Relaxed structures: Fm-3m Ir(111) on P6/mmm SrPd5(0001)

4 cells of Ir(111) on 1 of SrPd5(0001), with [1-10] along [11-20]; the film is strained by −0.6% and −0.6% in the plane and +0.5% along its normal. The learned potential PET-MAD placed the film on the substrate, for up to three pairs of terminations. DFT then relaxed up to 6 Å on each side of the interface, with the rest of the substrate held and the rest of the film rigid, and the same atoms of each slab alone.

The interface (Ir24Pd15Sr3), relaxed in r2SCAN+rVV10:
42
Lattice="5.3874 0 0 -2.6937 4.6656 0 0 0 38.4" pbc="T T F"
Pd 2.695 1.562 7.126
Pd 0 3.116 7.128
Sr -0.001 0.004 7.429
Pd 2.694 0.002 9.336
Pd -1.346 2.334 9.337
Pd 1.347 2.333 9.337
Pd 2.694 1.556 11.511
Pd 0 3.112 11.512
Sr 5.386 0.001 11.586
Pd -1.344 2.334 13.687
Pd 1.347 2.333 13.687
Pd 0.002 4.665 13.687
Pd 2.693 1.556 15.858
Pd 0.007 3.108 15.873
Sr -2.691 4.665 15.962
Pd 2.698 0.003 18.057
Pd 1.354 2.329 18.059
Pd 4.04 2.33 18.057
Ir -0.007 1.55 20.276
Ir 2.685 1.562 20.264
Ir -1.358 3.896 20.273
Ir 1.348 3.897 20.276
Ir 4.042 0.777 22.448
Ir 1.347 0.775 22.452
Ir 0.004 3.109 22.472
Ir 2.696 3.113 22.452
Ir -1.34 2.33 24.676
Ir 1.352 2.331 24.671
Ir -2.688 4.663 24.676
Ir 0.006 4.663 24.676
Ir 0.005 1.553 26.902
Ir 2.698 1.553 26.902
Ir -1.342 3.886 26.902
Ir 1.351 3.886 26.902
Ir 1.354 0.774 29.109
Ir 4.048 0.774 29.109
Ir 0.007 3.107 29.109
Ir 2.701 3.107 29.109
Ir -1.338 2.33 31.283
Ir 1.355 2.33 31.283
Ir -2.685 4.663 31.283
Ir 0.008 4.663 31.283

The strained slab of Fm-3m Ir(111) alone (Ir24), relaxed in r2SCAN+rVV10:
24
Lattice="5.3874 0 0 -2.6937 4.6656 0 0 0 24" pbc="T T F"
Ir -0.015 1.566 6.502
Ir 2.679 1.566 6.502
Ir -1.362 3.898 6.502
Ir 1.332 3.898 6.502
Ir 1.351 0.776 8.677
Ir 4.045 0.776 8.677
Ir 0.004 3.109 8.677
Ir 2.698 3.109 8.677
Ir -1.337 2.329 10.887
Ir 1.357 2.329 10.887
Ir -2.684 4.662 10.887
Ir 0.01 4.662 10.887
Ir 0 1.557 13.119
Ir 2.693 1.557 13.119
Ir -1.347 3.89 13.119
Ir 1.347 3.89 13.119
Ir 1.35 0.778 15.325
Ir 4.043 0.778 15.325
Ir 0.003 3.111 15.325
Ir 2.696 3.111 15.325
Ir 0.004 0.001 17.499
Ir 2.697 0.001 17.499
Ir -1.343 2.333 17.499
Ir 1.351 2.333 17.499

The interface (Ir24Pd15Sr3), relaxed in r2SCAN+rVV10:
42
Lattice="5.3874 0 0 -2.6937 4.6656 0 0 0 38.4" pbc="T T F"
Pd 2.693 0.004 7.067
Pd -1.344 2.333 7.067
Pd 1.345 2.335 7.068
Sr 0.004 0.004 9.168
Pd 2.697 1.56 9.262
Pd 0.006 3.114 9.264
Pd 2.693 0 11.425
Pd -1.343 2.329 11.425
Pd 1.347 2.331 11.428
Sr 2.694 4.664 13.485
Pd 2.686 1.559 13.62
Pd 0.008 3.104 13.618
Pd 1.344 2.331 15.817
Pd 4.04 2.331 15.809
Pd -0.001 4.662 15.808
Sr 2.693 4.662 17.497
Pd 2.691 1.553 18.052
Pd 0.001 3.106 18.063
Ir 1.337 2.332 20.288
Ir 4.033 2.334 20.29
Ir -0.01 4.664 20.29
Ir 5.375 0.001 20.425
Ir -0.008 1.564 22.533
Ir 2.685 1.554 22.494
Ir -1.34 3.879 22.529
Ir 1.33 3.881 22.533
Ir 1.348 0.772 24.736
Ir 4.041 0.771 24.74
Ir 0.002 3.103 24.743
Ir 2.694 3.103 24.736
Ir 1.346 2.327 26.967
Ir 4.04 2.327 26.967
Ir 0 4.66 26.967
Ir 2.693 4.66 26.967
Ir 0.002 1.548 29.174
Ir 2.696 1.548 29.174
Ir -1.344 3.881 29.174
Ir 1.349 3.881 29.174
Ir 1.35 0.771 31.348
Ir 4.044 0.771 31.348
Ir 0.004 3.103 31.348
Ir 2.697 3.103 31.348
